Relaxed point defects in Ba6PtTi5O18 (P3m1)

Each is one defect in a periodic cell, named by the atoms that it adds and removes. Nearby atoms may have rearranged, and its site needn't be the most stable one. Unless it was free, the lattice is the bulk crystal's, which may come from another functional.

Pt in place of one Ti atom (Ba18O54Pt4Ti14, charge -1, atomic moments summing to 1 μB), loosely relaxed in r2SCAN:
90
Lattice="8.5973 4.9637 0 0 9.9273 0 0 0 14.0911" pbc="T T T"
Ba 0.001 0.005 0.008
Ba 2.861 4.957 0.004
Ba 5.747 9.918 0.009
Ti 0 6.63 0.81
Ti 5.723 6.613 0.811
Ti 2.901 11.564 0.785
O 4.202 10.811 2.146
O 2.908 3.121 2.199
Ba 0.021 3.293 2.203
O 1.299 5.873 2.225
O 4.455 5.87 2.226
O 7.023 5.864 2.227
O 0.009 8.094 2.228
O 5.732 8.09 2.229
Ba 2.88 8.262 2.167
O 1.617 10.811 2.199
O 7.322 10.842 2.227
Ba 5.748 13.231 2.165
Ti 0.02 6.592 3.507
Ti 5.759 6.61 3.507
Ti 2.896 11.562 3.463
Ba 2.879 4.938 4.321
Ba 0.028 9.928 4.32
Ba 5.752 9.913 4.326
O 1.62 2.375 4.547
O 5.736 4.928 4.601
O 0.007 5.005 4.578
O 4.286 7.423 4.639
O 7.127 7.417 4.578
O 1.465 7.458 4.6
O 2.93 9.85 4.573
O 4.4 12.392 4.574
O 7.179 12.428 4.638
Ti 2.876 8.27 5.64
Ti 5.743 13.228 5.64
Pt 8.593 8.274 5.7
O 4.29 4.161 6.846
O 1.407 9.096 6.844
O 7.149 4.132 6.881
O 1.456 4.168 6.858
O 2.864 6.637 6.882
O 8.58 6.583 6.857
O 4.226 9.127 6.896
O 5.675 11.633 6.897
Ba 2.835 1.669 6.974
Ba 5.734 6.648 7.015
O 7.031 9.178 6.982
Ba 8.574 11.568 7.015
Ti 2.87 4.977 7.797
Ti 5.654 9.973 7.842
Ti 8.59 14.883 7.797
O 1.295 0.764 9.229
Ba 5.722 3.328 9.237
O 2.855 3.463 9.228
O 1.544 5.723 9.24
O 4.16 5.723 9.229
O 7.281 5.73 9.238
Ba 2.844 8.279 9.237
Ba 8.559 8.294 9.228
O 8.589 13.393 9.226
O 5.677 8.431 9.278
O 4.381 10.71 9.3
O 7.003 10.725 9.279
Pt 2.855 4.967 10.543
Pt 8.59 4.972 10.541
Pt 5.712 9.94 10.576
Ba 2.851 1.663 11.415
Ba 5.727 6.625 11.425
Ba 8.589 11.585 11.425
O 1.395 4.119 11.701
O 4.33 4.128 11.698
O 7.133 4.125 11.701
O 2.861 6.653 11.703
O 8.594 6.658 11.703
O 1.455 9.079 11.698
O 4.259 9.07 11.717
O 7.196 9.083 11.711
O 5.738 11.632 11.719
Ti 0.001 3.306 12.749
Ti 5.733 3.316 12.727
Ti 2.858 8.274 12.728
O 1.43 2.483 13.947
O 4.309 2.49 13.918
O 5.731 4.956 13.946
O 4.293 7.439 13.948
O 1.44 7.451 13.947
O 2.864 9.915 13.918
O 7.167 12.418 13.948
O 0.005 4.953 13.959
O 7.177 7.447 13.959
